Relaxed structures from a DFT study of a vacancy of In in free-standing monolayer InSe

They can include metastable forms and reference structures, such as a clean host or a free molecule. Learned potentials proposed many of the starting structures, and made any amorphous part.

A slab (In71Se72, charge +2, net moment 1 μB), relaxed in r2SCAN+rVV10:
143
Lattice="24.0428 0 0 -12.0214 20.8217 0 0 0 21" pbc="T T F"
Se 8.038 2.31 7.821
Se 12.029 2.312 7.824
Se 16.021 2.315 7.826
Se 20.005 2.334 7.806
Se -1.994 5.783 7.828
Se 6.027 5.8 7.818
Se 10.026 5.784 7.83
Se 14.03 5.784 7.826
Se 18.029 5.796 7.826
Se -4 9.257 7.83
Se 0.003 9.269 7.821
Se 4.009 9.259 7.826
Se 8.017 9.256 7.827
Se 12.03 9.252 7.831
Se 16.036 9.255 7.826
Se -6.003 12.726 7.834
Se -1.997 12.726 7.828
Se 2.008 12.726 7.831
Se 6.008 12.723 7.824
Se 10.018 12.706 7.819
Se 14.043 12.714 7.822
Se -7.992 16.197 7.817
Se -3.99 16.188 7.825
Se 0.003 16.193 7.828
Se 3.999 16.19 7.82
Se -5.999 19.645 7.843
Se -1.994 19.661 7.831
Se 2.01 19.663 7.831
Se 6.019 19.665 7.806
Se 4.037 2.327 7.918
Se 1.995 5.793 7.872
Se 8.004 16.203 7.903
Se 12.03 16.165 7.904
Se -0.026 1.985 8.461
Se -10.29 19.819 8.455
Se 10.291 19.863 8.463
In 8.046 0.007 9.109
In 12.031 0.005 9.108
In 16.024 0.008 9.103
In 19.965 0.054 9.107
In 2.005 3.489 9.08
In 6.096 3.515 9.112
In 10.043 3.475 9.108
In 14.02 3.477 9.107
In 17.997 3.494 9.105
In 21.965 3.498 9.1
In 12.032 6.938 9.109
In 16.022 6.948 9.108
In -0.024 6.982 9.107
In 4.045 6.963 9.108
In 8.038 6.95 9.109
In 20.022 6.952 9.105
In -6.008 10.408 9.109
In -2.003 10.421 9.109
In 2.007 10.419 9.109
In 6.017 10.408 9.108
In 10.025 10.389 9.109
In 14.037 10.396 9.109
In 8.016 13.827 9.109
In 12.029 13.796 9.113
In -8.004 13.868 9.109
In -3.994 13.875 9.111
In 0.004 13.882 9.11
In 4.006 13.88 9.109
In -9.971 17.301 9.111
In -5.977 17.32 9.11
In -1.99 17.349 9.111
In 1.996 17.35 9.108
In 5.954 17.374 9.107
In 10.022 17.356 9.06
In -7.963 20.809 9.098
In -12.002 20.817 10.505
In 8.046 0.007 11.899
In 12.031 0.005 11.896
In 16.025 0.008 11.897
In 19.966 0.053 11.892
In 2.005 3.489 11.921
In 6.096 3.515 11.894
In 10.043 3.475 11.897
In 14.02 3.477 11.894
In 17.998 3.494 11.894
In 21.965 3.497 11.899
In 12.032 6.938 11.896
In 16.022 6.948 11.895
In -0.024 6.982 11.894
In 4.045 6.963 11.896
In 8.038 6.951 11.897
In 20.023 6.951 11.896
In -6.008 10.407 11.897
In -2.003 10.42 11.896
In 2.007 10.419 11.895
In 6.017 10.408 11.897
In 10.025 10.389 11.897
In 14.037 10.396 11.898
In 8.016 13.827 11.895
In 12.029 13.796 11.895
In -8.004 13.868 11.901
In -3.994 13.874 11.898
In 0.004 13.882 11.897
In 4.006 13.88 11.895
In -9.971 17.301 11.9
In -5.977 17.32 11.901
In -1.99 17.349 11.897
In 1.997 17.351 11.895
In 5.954 17.374 11.893
In 10.023 17.356 11.942
In -7.963 20.808 11.913
Se -0.026 1.986 12.543
Se 10.29 19.863 12.542
Se -10.289 19.818 12.558
Se 4.036 2.329 13.088
Se 1.994 5.793 13.13
Se 8.004 16.204 13.098
Se 12.029 16.165 13.104
Se 8.038 2.311 13.186
Se 12.03 2.312 13.179
Se 16.022 2.315 13.174
Se 20.005 2.334 13.193
Se -1.994 5.782 13.172
Se 6.027 5.8 13.187
Se 10.027 5.784 13.175
Se 14.031 5.784 13.177
Se 18.03 5.794 13.175
Se -4 9.255 13.174
Se 0.004 9.267 13.183
Se 4.009 9.259 13.178
Se 8.017 9.256 13.179
Se 12.03 9.252 13.175
Se 16.036 9.254 13.179
Se -6.002 12.724 13.174
Se -1.996 12.725 13.179
Se 2.009 12.726 13.174
Se 6.008 12.723 13.18
Se 10.017 12.706 13.187
Se 14.042 12.713 13.186
Se -7.991 16.196 13.194
Se -3.989 16.187 13.184
Se 0.005 16.193 13.178
Se 4.001 16.191 13.183
Se -5.998 19.646 13.166
Se -1.993 19.662 13.176
Se 2.012 19.664 13.171
Se 6.019 19.665 13.193

A slab (In71Se72, net moment 1 μB), relaxed in r2SCAN+rVV10:
143
Lattice="24.0428 0 0 -12.0214 20.8217 0 0 0 21" pbc="T T F"
Se 4.016 2.317 7.804
Se 8.016 2.303 7.833
Se 12.026 2.314 7.823
Se 16.032 2.311 7.841
Se 20.017 2.325 7.752
Se -1.989 5.769 7.794
Se 1.99 5.774 7.835
Se 6.015 5.785 7.829
Se 10.022 5.781 7.829
Se 14.032 5.783 7.827
Se 18.04 5.786 7.841
Se -3.998 9.247 7.835
Se 0.005 9.246 7.836
Se 4.011 9.249 7.83
Se 8.02 9.253 7.825
Se 12.029 9.257 7.827
Se 16.035 9.255 7.823
Se -6.006 12.725 7.831
Se -1.994 12.722 7.824
Se 2.011 12.722 7.829
Se 6.019 12.727 7.829
Se 10.021 12.725 7.827
Se 14.038 12.732 7.832
Se -7.997 16.207 7.765
Se -4.004 16.196 7.835
Se 0.008 16.192 7.823
Se 4.019 16.198 7.834
Se 8.018 16.215 7.824
Se 12.024 16.187 7.793
Se -6.009 19.647 7.761
Se -2 19.666 7.831
Se 2.016 19.666 7.834
Se 6.032 19.662 7.788
Se -10.268 19.809 8.403
Se -0.028 1.996 8.458
Se 10.279 19.846 8.45
In 4.066 0.003 9.098
In 12.027 0.003 9.102
In 19.98 0.064 9.118
In 2.032 3.462 9.088
In 6.012 3.466 9.099
In 10.022 3.464 9.102
In 14.026 3.47 9.105
In 18.052 3.462 9.102
In 21.953 3.486 9.12
In -3.982 6.927 9.103
In -0.019 6.93 9.106
In 4.01 6.935 9.103
In 8.021 6.941 9.102
In 12.028 6.941 9.101
In 16.033 6.945 9.105
In -6.006 10.41 9.103
In -1.998 10.413 9.105
In 2.009 10.409 9.106
In 6.018 10.41 9.102
In 10.024 10.41 9.101
In 14.036 10.415 9.1
In -8.004 13.916 9.092
In -3.999 13.878 9.101
In 0.006 13.881 9.102
In 4.014 13.882 9.104
In 8.024 13.89 9.099
In 12.029 13.889 9.095
In 10.04 17.326 9.088
In 14.046 17.298 9.097
In -6.022 17.361 9.087
In -1.995 17.351 9.1
In 2.007 17.351 9.103
In 6.017 17.375 9.102
In -4.031 20.798 9.093
In 4.036 20.811 9.1
In -11.977 20.786 10.491
In 4.071 0.011 11.855
In 12.025 0.003 11.886
In 19.98 0.063 11.884
In 2.024 3.46 11.912
In 6.011 3.467 11.885
In 10.021 3.464 11.886
In 14.025 3.47 11.887
In 18.051 3.462 11.895
In 21.955 3.487 11.889
In -3.983 6.929 11.896
In -0.019 6.931 11.895
In 4.01 6.935 11.891
In 8.02 6.941 11.887
In 12.028 6.941 11.887
In 16.032 6.946 11.888
In -6.008 10.412 11.887
In -1.999 10.414 11.89
In 2.008 10.41 11.889
In 6.018 10.41 11.888
In 10.024 10.411 11.885
In 14.035 10.416 11.884
In -8.005 13.918 11.885
In -4 13.88 11.883
In 0.005 13.882 11.888
In 4.013 13.883 11.887
In 8.023 13.891 11.887
In 12.028 13.89 11.883
In 10.037 17.334 11.901
In 14.043 17.291 11.856
In -6.025 17.363 11.883
In -1.996 17.352 11.883
In 2.006 17.352 11.887
In 6.015 17.375 11.891
In -4.034 20.799 11.886
In 4.034 20.811 11.893
Se -0.029 1.997 12.548
Se -10.27 19.812 12.545
Se 10.276 19.847 12.549
Se 14.037 12.735 13.148
Se -4.01 16.2 13.143
Se 4.018 2.308 13.176
Se 8.014 2.301 13.15
Se 12.023 2.314 13.166
Se 16.03 2.311 13.153
Se 20.013 2.326 13.248
Se -1.99 5.774 13.208
Se 1.992 5.775 13.162
Se 6.015 5.783 13.161
Se 10.022 5.781 13.159
Se 14.031 5.784 13.163
Se 18.038 5.788 13.155
Se 0.005 9.249 13.162
Se -4.001 9.252 13.16
Se 4.012 9.25 13.163
Se 8.021 9.254 13.163
Se 12.029 9.258 13.158
Se 16.033 9.258 13.166
Se -6.01 12.73 13.153
Se -1.997 12.726 13.165
Se 2.01 12.724 13.163
Se 6.02 12.728 13.159
Se 10.023 12.727 13.156
Se -8.002 16.214 13.205
Se 0.004 16.194 13.165
Se 4.017 16.198 13.157
Se 8.018 16.214 13.164
Se 12.03 16.19 13.181
Se -6.018 19.648 13.209
Se -2.005 19.667 13.152
Se 2.012 19.666 13.157
Se 6.028 19.661 13.207

A slab (In71Se72, net moment 1 μB), relaxed in r2SCAN+rVV10:
143
Lattice="24.0428 0 0 -12.0214 20.8217 0 0 0 21" pbc="T T F"
Se 4.032 2.326 7.748
Se 8.018 2.31 7.844
Se 12.026 2.313 7.827
Se 16.036 2.304 7.842
Se 20.034 2.313 7.802
Se -1.983 5.773 7.827
Se 1.996 5.769 7.791
Se 6.011 5.786 7.845
Se 10.02 5.783 7.831
Se 14.031 5.781 7.833
Se 18.039 5.784 7.835
Se -4.002 9.249 7.835
Se 0.004 9.245 7.84
Se 4.008 9.248 7.838
Se 8.018 9.255 7.827
Se 12.024 9.257 7.834
Se 16.033 9.254 7.83
Se -6.009 12.727 7.834
Se -2.002 12.723 7.834
Se 2.005 12.723 7.829
Se 6.017 12.727 7.839
Se 10.014 12.733 7.84
Se 14.03 12.725 7.833
Se -8.008 16.214 7.84
Se -4.008 16.198 7.838
Se 0.002 16.192 7.83
Se 4.015 16.197 7.845
Se 8.006 16.21 7.778
Se 12.022 16.19 7.817
Se 6.023 19.649 7.781
Se -6.021 19.662 7.79
Se -2.006 19.666 7.839
Se 2.011 19.665 7.838
Se 0.031 1.998 8.449
Se 10.275 19.814 8.426
Se -10.269 19.852 8.455
In 12.025 0.003 9.107
In 19.984 0.017 9.119
In 4.073 0.069 9.117
In 2.091 3.484 9.116
In 5.995 3.459 9.103
In 10.025 3.469 9.107
In 14.029 3.465 9.107
In 18.046 3.464 9.105
In 22.015 3.465 9.095
In -3.995 6.931 9.106
In 0.022 6.924 9.105
In 3.987 6.925 9.103
In 8.019 6.944 9.107
In 12.025 6.939 9.106
In 16.033 6.94 9.107
In -6.008 10.409 9.107
In -1.999 10.409 9.109
In 2.008 10.412 9.108
In 6.016 10.409 9.107
In 10.016 10.414 9.107
In 14.03 10.409 9.107
In -8.014 13.884 9.107
In -4.004 13.882 9.109
In 0.004 13.88 9.108
In 4.007 13.878 9.108
In 8.014 13.918 9.102
In 12.024 13.883 9.106
In 9.999 17.302 9.119
In 14.013 17.341 9.087
In -6.001 17.379 9.107
In -1.997 17.351 9.109
In 2.004 17.351 9.109
In 6.03 17.362 9.101
In -4.026 20.811 9.104
In 4.039 20.801 9.102
In 11.978 20.807 10.504
In 12.025 0.003 11.892
In 19.984 0.017 11.878
In 4.073 0.069 11.884
In 2.092 3.484 11.882
In 5.995 3.459 11.896
In 10.025 3.469 11.89
In 14.029 3.465 11.891
In 18.045 3.464 11.893
In 22.014 3.465 11.904
In -3.994 6.931 11.894
In 0.022 6.924 11.895
In 3.987 6.925 11.896
In 8.019 6.944 11.89
In 12.024 6.939 11.891
In 16.033 6.94 11.891
In -6.008 10.409 11.893
In -1.999 10.409 11.892
In 2.008 10.412 11.892
In 6.016 10.409 11.891
In 10.016 10.414 11.891
In 14.03 10.409 11.891
In -8.014 13.884 11.894
In -4.004 13.882 11.893
In 0.004 13.881 11.894
In 4.007 13.878 11.891
In 8.014 13.918 11.896
In 12.024 13.883 11.892
In 9.999 17.301 11.878
In 14.013 17.341 11.912
In -6.001 17.379 11.895
In -1.997 17.351 11.893
In 2.004 17.351 11.892
In 6.03 17.361 11.898
In -4.026 20.811 11.896
In 4.039 20.801 11.896
Se -10.269 19.852 12.548
Se 0.03 1.999 12.553
Se 10.274 19.814 12.575
Se 8.019 2.311 13.155
Se 12.026 2.314 13.171
Se 16.036 2.304 13.156
Se 20.033 2.313 13.197
Se -1.983 5.772 13.173
Se 1.996 5.77 13.208
Se 6.012 5.786 13.154
Se 10.02 5.783 13.166
Se 14.03 5.781 13.165
Se 18.038 5.784 13.163
Se -4.002 9.248 13.166
Se 0.004 9.245 13.16
Se 4.009 9.248 13.161
Se 8.018 9.255 13.17
Se 12.023 9.257 13.164
Se 16.032 9.253 13.169
Se -6.01 12.727 13.167
Se -2.002 12.723 13.168
Se 2.005 12.723 13.172
Se 6.018 12.727 13.159
Se 10.014 12.733 13.158
Se 14.029 12.724 13.166
Se -8.009 16.214 13.161
Se -4.008 16.198 13.164
Se 0.002 16.193 13.171
Se 4.015 16.197 13.155
Se 8.007 16.21 13.221
Se 12.021 16.19 13.181
Se 6.023 19.649 13.217
Se -6.021 19.663 13.212
Se -2.005 19.666 13.162
Se 2.011 19.666 13.161
Se 4.033 2.327 13.252

A slab (In71Se72, net moment 1 μB), relaxed in r2SCAN+rVV10:
143
Lattice="24.0428 0 0 -12.0214 20.8217 0 0 0 21" pbc="T T F"
Se 7.923 16.097 7.586
Se 5.88 19.635 7.586
Se 20.042 2.418 7.713
Se 12.114 16.149 7.713
Se 3.941 16.157 7.748
Se 9.956 19.63 7.708
Se 16.008 2.33 7.803
Se 14.017 5.791 7.847
Se 18.031 5.812 7.846
Se 12.023 9.244 7.847
Se 1.969 12.687 7.835
Se 5.976 12.666 7.798
Se 10.021 12.699 7.803
Se 14.048 12.71 7.846
Se -0.05 16.184 7.835
Se 1.935 19.665 7.798
Se 7.967 2.306 7.93
Se 11.988 2.317 7.852
Se 5.98 5.747 7.93
Se -1.988 5.761 7.906
Se 9.998 5.773 7.877
Se -0.009 9.211 7.903
Se 3.979 9.197 7.887
Se 8 9.224 7.852
Se -4.005 9.252 7.871
Se 16.03 9.256 7.856
Se -6.012 12.727 7.871
Se -2.022 12.714 7.868
Se -8.027 16.22 7.906
Se -4.048 16.209 7.902
Se -2.068 19.67 7.887
Se 3.949 2.28 8.002
Se 1.966 5.68 7.987
Se -6.12 19.684 7.988
Se -0.055 2.126 8.334
Se -10.208 19.712 8.335
In 19.886 0.02 8.8
In 9.96 17.213 8.801
In 5.992 17.341 8.913
In 7.985 13.867 9.018
In 3.98 20.804 9.019
In 11.985 0.001 9.123
In 14.009 3.469 9.106
In 18.031 3.472 9.067
In -4.005 6.94 9.145
In 12.013 6.936 9.132
In 16.022 6.943 9.128
In 5.993 10.38 9.123
In 10.009 10.398 9.106
In 14.024 10.405 9.128
In 18.03 10.41 9.14
In -8.014 13.884 9.145
In -0.011 13.875 9.122
In 3.987 13.862 9.063
In 12.022 13.88 9.068
In 1.977 17.344 9.063
In 5.974 3.449 9.237
In 9.999 3.465 9.161
In -0.012 6.917 9.219
In 3.976 6.902 9.203
In 8 6.927 9.161
In -2.007 10.405 9.154
In 1.993 10.394 9.151
In -4.014 13.881 9.154
In -6.037 17.352 9.218
In -2.024 17.351 9.151
In -4.056 20.815 9.203
In 21.923 3.494 9.253
In 13.986 17.239 9.254
In 3.981 0.036 9.393
In 2.022 3.43 9.392
In 11.639 20.602 9.485
In 20.08 0.079 11.556
In 10.108 17.353 11.556
In 6.061 17.38 11.702
In 4.029 13.903 11.846
In 8.05 13.961 11.808
In 2.033 17.36 11.846
In 4.094 20.813 11.809
In 12.063 0.004 11.907
In 10.035 3.472 11.945
In 14.044 3.466 11.889
In 18.082 3.45 11.859
In -3.986 6.935 11.931
In 12.031 6.946 11.918
In 16.04 6.936 11.912
In 8.025 6.955 11.945
In -6.007 10.413 11.925
In -1.997 10.419 11.939
In 2.018 10.429 11.935
In 6.035 10.446 11.907
In 10.024 10.43 11.889
In 14.026 10.423 11.912
In -8.008 13.903 11.932
In -3.997 13.883 11.939
In 0.017 13.891 11.908
In 12.029 13.935 11.86
In -1.98 17.355 11.935
Se 10.614 20.01 11.889
In 8.036 -0.002 11.988
In -1.94 3.448 12.032
In 6.011 3.47 12.027
In 0.009 6.945 12.006
In 4.016 6.96 11.988
In -10.005 17.418 12.032
In -6.002 17.356 12.005
In 4.015 0.017 12.173
In 2.022 3.469 12.172
Se 8.112 16.344 12.987
Se 6.188 19.675 12.987
Se 20.043 2.2 13.127
Se 16.069 2.286 13.112
Se 6.062 12.802 13.118
Se 10.014 12.773 13.111
Se 4.094 16.245 13.061
Se 11.926 16.259 13.126
Se 2.096 19.671 13.117
Se 0.019 2.2 13.177
Se 12.059 2.311 13.19
Se 18.045 5.75 13.167
Se 10.036 5.795 13.209
Se 14.038 5.774 13.181
Se -4.005 9.255 13.205
Se 0.012 9.29 13.228
Se 4.038 9.307 13.213
Se 8.031 9.288 13.19
Se 12.019 9.271 13.181
Se 16.027 9.254 13.19
Se -6.009 12.726 13.205
Se -1.98 12.738 13.203
Se 2.044 12.765 13.172
Se 14.002 12.753 13.168
Se -3.97 16.187 13.229
Se 0.056 16.21 13.172
Se -10.107 19.739 13.176
Se -1.942 19.665 13.213
Se 8.055 2.319 13.252
Se -2.01 5.796 13.266
Se 6.035 5.816 13.252
Se 2.022 5.856 13.32
Se -8.006 16.183 13.266
Se -5.939 19.644 13.32
Se 4.071 2.351 13.414

A slab (In71Se72, net moment 1 μB), relaxed in r2SCAN+rVV10:
143
Lattice="24.0428 0 0 -12.0214 20.8217 0 0 0 21" pbc="T T F"
Se 4.012 2.307 7.816
Se 8.009 2.299 7.842
Se 12.018 2.31 7.831
Se 16.025 2.306 7.847
Se 20.009 2.32 7.751
Se -1.998 5.769 7.787
Se 1.984 5.772 7.833
Se 6.008 5.781 7.833
Se 10.014 5.777 7.836
Se 14.023 5.78 7.834
Se 18.031 5.782 7.845
Se -4.009 9.246 7.838
Se -0.003 9.246 7.835
Se 4.004 9.247 7.833
Se 8.012 9.251 7.832
Se 12.02 9.254 7.836
Se 16.025 9.252 7.829
Se -6.017 12.725 7.841
Se -2.004 12.722 7.829
Se 2.003 12.721 7.834
Se 6.012 12.725 7.836
Se 10.014 12.723 7.838
Se 14.029 12.73 7.845
Se -8.006 16.207 7.781
Se -4.014 16.194 7.847
Se -0.001 16.191 7.831
Se 4.011 16.196 7.842
Se 8.012 16.212 7.834
Se 12.022 16.186 7.807
Se -6.02 19.643 7.779
Se -2.01 19.663 7.842
Se 2.007 19.663 7.841
Se 6.025 19.659 7.797
Se -0.035 1.994 8.447
Se -10.274 19.805 8.428
Se 10.274 19.842 8.455
In 4.061 0.002 9.123
In 12.02 -0.001 9.111
In 19.977 0.062 9.121
In 2.02 3.459 9.084
In 6.006 3.464 9.107
In 10.015 3.461 9.11
In 14.019 3.467 9.111
In 18.047 3.457 9.105
In 21.949 3.484 9.11
In -3.989 6.924 9.102
In -0.027 6.927 9.101
In 4.002 6.932 9.104
In 8.012 6.938 9.109
In 12.02 6.937 9.109
In 16.025 6.941 9.11
In -2.008 10.411 9.107
In 2 10.407 9.107
In 6.01 10.407 9.108
In 10.015 10.407 9.11
In 14.027 10.411 9.11
In 18.027 10.407 9.108
In -8.013 13.915 9.106
In -4.008 13.876 9.11
In -0.003 13.879 9.108
In 4.005 13.879 9.11
In 8.015 13.888 9.109
In 12.02 13.887 9.109
In -2.003 17.347 9.111
In 1.999 17.348 9.111
In 10.035 17.326 9.099
In 14.038 17.29 9.124
In -6.031 17.358 9.105
In 6.01 17.372 9.11
In -4.039 20.796 9.105
In 4.028 20.807 9.107
In -11.982 20.783 10.501
In 4.061 0.001 11.881
In 12.019 -0.001 11.895
In 19.978 0.06 11.888
In 2.021 3.457 11.902
In 6.006 3.464 11.893
In 10.015 3.461 11.894
In 14.019 3.466 11.894
In 18.047 3.456 11.898
In 21.948 3.483 11.877
In -3.989 6.923 11.895
In -0.028 6.926 11.889
In 4.001 6.931 11.892
In 8.012 6.938 11.893
In 12.02 6.937 11.895
In 16.025 6.941 11.893
In -2.007 10.41 11.891
In 2 10.406 11.891
In 6.009 10.406 11.894
In 10.015 10.407 11.894
In 14.027 10.41 11.894
In 18.027 10.406 11.893
In -8.013 13.914 11.899
In -4.008 13.875 11.893
In -0.003 13.878 11.894
In 4.005 13.879 11.894
In 8.015 13.887 11.897
In 12.02 13.886 11.896
In -2.003 17.347 11.894
In 1.999 17.348 11.895
In 10.034 17.325 11.911
In 14.038 17.288 11.881
In -6.031 17.357 11.901
In 6.01 17.371 11.899
In -4.04 20.796 11.899
In 4.028 20.807 11.9
Se -0.035 1.992 12.54
Se -10.274 19.804 12.576
Se 10.274 19.84 12.554
Se 4.008 2.309 13.181
Se 8.008 2.3 13.16
Se 12.017 2.31 13.174
Se 16.026 2.307 13.158
Se 20.013 2.323 13.249
Se -1.996 5.766 13.205
Se 1.982 5.768 13.157
Se 6.006 5.781 13.166
Se 10.013 5.778 13.167
Se 14.024 5.78 13.17
Se 18.033 5.783 13.155
Se -4.007 9.245 13.161
Se -0.003 9.242 13.16
Se 4.002 9.245 13.165
Se 8.011 9.25 13.17
Se 12.02 9.253 13.168
Se 16.026 9.252 13.173
Se -6.016 12.723 13.162
Se -2.004 12.72 13.172
Se 2.002 12.718 13.168
Se 6.011 12.723 13.167
Se 10.014 12.722 13.166
Se 14.03 12.729 13.159
Se -8.006 16.206 13.224
Se -4.014 16.193 13.157
Se -0.001 16.189 13.173
Se 4.01 16.194 13.164
Se 8.011 16.209 13.174
Se 12.023 16.184 13.199
Se -6.02 19.644 13.225
Se -2.01 19.663 13.163
Se 2.006 19.663 13.165
Se 6.024 19.659 13.211

A slab (In71Se72, charge +1), relaxed in r2SCAN+rVV10:
143
Lattice="24.0428 0 0 -12.0214 20.8217 0 0 0 21" pbc="T T F"
Se 11.967 15.996 7.364
Se 7.842 16.054 7.455
Se 5.821 19.639 7.53
Se 9.843 19.616 7.509
Se -7.926 16.133 7.633
Se 20.051 2.434 7.714
Se 5.932 12.618 7.749
Se 9.966 12.626 7.705
Se 14.037 12.668 7.74
Se 3.898 16.139 7.702
Se 15.99 2.332 7.787
Se 14 5.779 7.839
Se 18.028 5.806 7.833
Se 7.962 9.167 7.849
Se 11.999 9.211 7.808
Se 16.029 9.231 7.809
Se -5.986 12.685 7.798
Se -2.01 12.685 7.839
Se 1.952 12.656 7.819
Se -0.067 16.177 7.826
Se -10.419 19.591 7.792
Se 1.893 19.663 7.788
Se 11.959 2.313 7.881
Se -1.981 5.735 7.94
Se 9.969 5.747 7.911
Se 3.958 9.142 7.914
Se -3.997 9.226 7.851
Se -0.009 9.172 7.921
Se -4.022 16.19 7.857
Se -2.123 19.677 7.934
Se 7.934 2.296 8.01
Se 5.938 5.672 8.029
Se 1.954 5.629 8.061
Se -6.152 19.676 8.097
Se -0.046 2.151 8.303
Se 3.893 2.228 8.257
In 9.916 17.18 8.574
In 19.839 0.013 8.726
In 13.919 17.12 8.68
In 5.961 17.33 8.831
In 7.951 13.842 8.918
In 11.974 13.834 8.908
In 3.969 13.847 9.026
In 16.029 13.849 9
In 1.966 17.337 9.046
In -8.387 20.603 9.045
In 3.95 20.806 8.997
In 14.007 3.468 9.108
In 18.021 3.469 9.054
In 12.006 6.925 9.13
In 16.018 6.931 9.109
In 20.035 6.922 9.148
In -2.01 10.381 9.147
In 5.97 10.357 9.117
In 9.982 10.361 9.066
In 14.014 10.375 9.062
In 18.03 10.378 9.098
In -4.006 13.845 9.101
In -0.015 13.857 9.106
In -6.055 17.25 9.128
In -0.048 20.819 9.141
In 9.998 3.462 9.214
In 7.975 6.903 9.198
In 1.98 10.375 9.162
In -2.025 17.333 9.155
In 11.558 20.578 9.237
In 7.965 0.011 9.293
In 21.913 3.479 9.321
In -0.028 6.898 9.276
In 3.939 6.879 9.277
In 5.99 3.417 9.38
In 1.922 3.445 9.561
In 10.123 17.386 11.324
In -9.921 17.221 11.436
Se -9.541 20.071 11.402
In 20.108 0.1 11.48
In 6.076 17.39 11.618
In 8.053 13.982 11.704
In 12.035 13.987 11.704
Se 10.685 20.002 11.688
In 18.083 3.453 11.845
In 14.024 10.428 11.845
In 10.038 10.464 11.848
In -8.01 13.901 11.798
In 4.035 13.909 11.808
In 2.052 17.359 11.829
In 4.116 20.818 11.786
In 12.112 0.008 11.924
In 14.061 3.476 11.893
In -3.992 6.946 11.936
In 16.041 6.942 11.894
In 12.042 6.965 11.916
In -2.005 10.419 11.933
In 2.013 10.438 11.947
In 18.025 10.418 11.883
In 6.035 10.465 11.899
In -3.989 13.87 11.887
In 0.022 13.887 11.892
In -5.991 17.291 11.911
In -1.961 17.345 11.936
In 10.072 3.499 12.003
In 8.043 7 11.982
In 8.163 0.059 12.067
In -1.914 3.439 12.108
In -0.011 6.953 12.069
In 3.987 6.979 12.06
In 6.106 3.555 12.156
In 1.85 3.491 12.327
Se 8.19 16.382 12.838
Se 12.056 16.417 12.848
In 4.292 0.174 12.893
Se 6.228 19.668 12.919
Se 10.051 12.849 13.01
Se 13.989 12.804 13.036
Se 4.133 16.254 13.016
Se 20.027 2.17 13.101
Se 16.075 2.281 13.105
Se 12.026 9.308 13.149
Se -6.045 12.766 13.13
Se 6.094 12.84 13.069
Se -8.114 16.269 13.075
Se 2.133 19.663 13.116
Se 12.086 2.311 13.217
Se 10.053 5.826 13.241
Se 14.041 5.787 13.178
Se 18.033 5.752 13.158
Se -4.033 9.284 13.191
Se 0.001 9.32 13.249
Se 4.047 9.346 13.236
Se 8.054 9.346 13.189
Se 16.011 9.277 13.152
Se -1.992 12.752 13.184
Se 2.057 12.786 13.16
Se -3.989 16.181 13.197
Se 0.07 16.207 13.162
Se -2.047 5.821 13.299
Se 6.054 5.888 13.338
Se -1.882 19.644 13.255
Se -0.055 2.218 13.377
Se 8.103 2.336 13.38
Se 2.011 5.9 13.424
Se -5.76 19.522 13.435
Se 4.079 2.56 13.636
